Relaxed structures: TiTaAl

Films of TiTaAl with (10-10) faces were cut to different thicknesses. Each has the bulk's composition, and bare surfaces. The in-plane lattice was held at the bulk's, and all atoms relaxed.

TiTaAl (P63/mmc), relaxed in r2SCAN+rVV10:
{"group": "P6_3/mmc", "cell": {"a": 4.574, "c": 5.444}, "sites": [["Al", "2d", "1/3", "2/3", 0.75], ["Ta", "2a", 0, 0, 0], ["Ti", "2c", "1/3", "2/3", 0.25]]}

The (10-10) surface of TiTaAl (P63/mmc), 3.9 Å film, relaxed in r2SCAN:
6
Lattice="4.5843 0 0 0 5.4572 0 0 0 15.6328" pbc="T T F"
Ti 0 1.364 6.444
Al 0 4.093 6.599
Ta 2.292 0 7.816
Ta 2.292 2.729 7.816
Al 0 1.364 9.033
Ti 0 4.093 9.189

The (10-10) surface of TiTaAl (P63/mmc), 3.9 Å film, relaxed in PBEsol:
6
Lattice="4.56 0 0 0 5.4167 0 0 0 15.6328" pbc="T T F"
Ti 0 1.354 6.51
Al 0 4.063 6.548
Ta 2.28 0 7.816
Ta 2.28 2.708 7.816
Al 0 1.354 9.085
Ti 0 4.063 9.122

The (10-10) surface of TiTaAl (P63/mmc), 3.9 Å film, relaxed in r2SCAN+rVV10:
6
Lattice="4.5746 0 0 0 5.4438 0 0 0 15.6328" pbc="T T F"
Ti 0 1.361 6.443
Al 0 4.083 6.599
Ta 2.287 0 7.816
Ta 2.287 2.722 7.816
Al 0 1.361 9.034
Ti 0 4.083 9.189

The (10-10) surface of TiTaAl (P63/mmc), 7.9 Å film, relaxed in r2SCAN:
12
Lattice="4.5843 0 0 0 5.4572 0 0 0 19.5819" pbc="T T F"
Ti 0 1.364 6.51
Al 0 4.093 6.49
Ta 2.292 0.034 7.794
Ta 2.292 2.694 7.794
Al 0 1.364 9.133
Ti 0 4.093 9.108
Al 2.292 4.093 10.449
Ti 2.292 1.364 10.474
Ta 0 2.763 11.788
Ta 0 5.423 11.788
Al 2.292 1.364 13.092
Ti 2.292 4.093 13.072

The (10-10) surface of TiTaAl (P63/mmc), 7.9 Å film, relaxed in PBEsol:
12
Lattice="4.56 0 0 0 5.4167 0 0 0 19.5819" pbc="T T F"
Ti 0 1.354 6.55
Al 0 4.063 6.491
Ta 2.28 0.034 7.81
Ta 2.28 2.674 7.81
Al 0 1.354 9.15
Ti 0 4.063 9.096
Al 2.28 4.063 10.432
Ti 2.28 1.354 10.486
Ta 0 2.743 11.772
Ta 0 5.382 11.772
Ti 2.28 4.063 13.032
Al 2.28 1.354 13.091

The (10-10) surface of TiTaAl (P63/mmc), 7.9 Å film, relaxed in r2SCAN+rVV10:
12
Lattice="4.5746 0 0 0 5.4438 0 0 0 19.5819" pbc="T T F"
Ti 0 1.361 6.513
Al 0 4.083 6.49
Ta 2.287 0.033 7.798
Ta 2.287 2.688 7.798
Al 0 1.361 9.134
Ti 0 4.083 9.108
Al 2.287 4.083 10.448
Ti 2.287 1.361 10.474
Ta 0 2.755 11.784
Ta 0 5.41 11.784
Al 2.287 1.361 13.091
Ti 2.287 4.083 13.069

The (10-10) surface of TiTaAl (P63/mmc), 11.8 Å film, relaxed in r2SCAN:
18
Lattice="4.5843 0 0 0 5.4572 0 0 0 23.531" pbc="T T F"
Ti 0 1.364 6.497
Al 0 4.093 6.495
Ta 2.292 0.034 7.778
Ta 2.292 2.695 7.778
Al 0 1.364 9.115
Ti 0 4.093 9.118
Al 2.292 4.093 10.425
Ti 2.292 1.364 10.466
Ta 0 0 11.766
Ta 0 2.729 11.766
Al 2.292 1.364 13.106
Ti 2.292 4.093 13.065
Ti 0 1.364 14.413
Al 0 4.093 14.416
Ta 2.292 2.762 15.753
Ta 2.292 5.423 15.753
Al 0 1.364 17.036
Ti 0 4.093 17.034

The (10-10) surface of TiTaAl (P63/mmc), 11.8 Å film, relaxed in PBEsol:
18
Lattice="4.56 0 0 0 5.4167 0 0 0 23.531" pbc="T T F"
Ti 0 1.354 6.541
Al 0 4.063 6.512
Ta 2.28 0.035 7.803
Ta 2.28 2.673 7.803
Al 0 1.354 9.138
Ti 0 4.063 9.122
Al 2.28 4.063 10.429
Ti 2.28 1.354 10.477
Ta 0 0 11.766
Ta 0 2.708 11.766
Al 2.28 1.354 13.102
Ti 2.28 4.063 13.054
Ti 0 1.354 14.409
Al 0 4.063 14.393
Ta 2.28 2.743 15.728
Ta 2.28 5.382 15.728
Al 0 1.354 17.019
Ti 0 4.063 16.99

The (10-10) surface of TiTaAl (P63/mmc), 11.8 Å film, relaxed in r2SCAN+rVV10:
18
Lattice="4.5746 0 0 0 5.4438 0 0 0 23.531" pbc="T T F"
Ti 0 1.361 6.503
Al 0 4.083 6.5
Ta 2.287 0.033 7.786
Ta 2.287 2.689 7.786
Al 0 1.361 9.119
Ti 0 4.083 9.122
Al 2.287 4.083 10.427
Ti 2.287 1.361 10.469
Ta 0 0 11.766
Ta 0 2.722 11.766
Al 2.287 1.361 13.104
Ti 2.287 4.083 13.062
Ti 0 1.361 14.409
Al 0 4.083 14.412
Ta 2.287 2.755 15.745
Ta 2.287 5.411 15.745
Al 0 1.361 17.031
Ti 0 4.083 17.028

The (10-10) surface of TiTaAl (P63/mmc), 15.8 Å film, relaxed in r2SCAN:
24
Lattice="4.5843 0 0 0 5.4572 0 0 0 27.4801" pbc="T T F"
Ti 0 1.364 6.483
Al 0 4.093 6.486
Ta 2.292 0.033 7.763
Ta 2.292 2.696 7.763
Al 0 1.364 9.101
Ti 0 4.093 9.112
Al 2.292 4.093 10.422
Ti 2.292 1.364 10.454
Ta 0 0 11.751
Ta 0 2.729 11.751
Al 2.292 1.364 13.091
Ti 2.292 4.093 13.072
Ti 0 1.364 14.409
Al 0 4.093 14.389
Ta 2.292 0 15.729
Ta 2.292 2.729 15.729
Ti 0 4.093 17.026
Al 0 1.364 17.058
Ti 2.292 1.364 18.369
Al 2.292 4.093 18.379
Ta 0 2.761 19.717
Ta 0 5.424 19.717
Al 2.292 1.364 20.994
Ti 2.292 4.093 20.997

The (10-10) surface of TiTaAl (P63/mmc), 15.8 Å film, relaxed in PBEsol:
24
Lattice="4.56 0 0 0 5.4167 0 0 0 27.4801" pbc="T T F"
Ti 0 1.354 6.539
Al 0 4.063 6.514
Ta 2.28 0.034 7.799
Ta 2.28 2.674 7.799
Al 0 1.354 9.135
Ti 0 4.063 9.126
Al 2.28 4.063 10.438
Ti 2.28 1.354 10.475
Ta 0 0 11.761
Ta 0 2.708 11.761
Al 2.28 1.354 13.096
Ti 2.28 4.063 13.073
Ti 0 1.354 14.407
Al 0 4.063 14.384
Ta 2.28 0 15.719
Ta 2.28 2.709 15.719
Al 0 1.354 17.042
Ti 0 4.063 17.005
Al 2.28 4.063 18.345
Ti 2.28 1.354 18.354
Ta 0 2.742 19.681
Ta 0 5.383 19.681
Ti 2.28 4.063 20.941
Al 2.28 1.354 20.967

The (10-10) surface of TiTaAl (P63/mmc), 15.8 Å film, relaxed in r2SCAN+rVV10:
24
Lattice="4.5746 0 0 0 5.4438 0 0 0 27.4801" pbc="T T F"
Ti 0 1.361 6.494
Al 0 4.083 6.496
Ta 2.287 0.032 7.776
Ta 2.287 2.689 7.776
Al 0 1.361 9.11
Ti 0 4.083 9.12
Al 2.287 4.083 10.428
Ti 2.287 1.361 10.461
Ta 0 0 11.755
Ta 0 2.722 11.755
Al 2.287 1.361 13.092
Ti 2.287 4.083 13.073
Ti 0 1.361 14.407
Al 0 4.083 14.388
Ta 2.287 0 15.725
Ta 2.287 2.722 15.725
Ti 0 4.083 17.019
Al 0 1.361 17.052
Ti 2.287 1.361 18.36
Al 2.287 4.083 18.37
Ta 0 2.754 19.704
Ta 0 5.411 19.704
Al 2.287 1.361 20.984
Ti 2.287 4.083 20.987
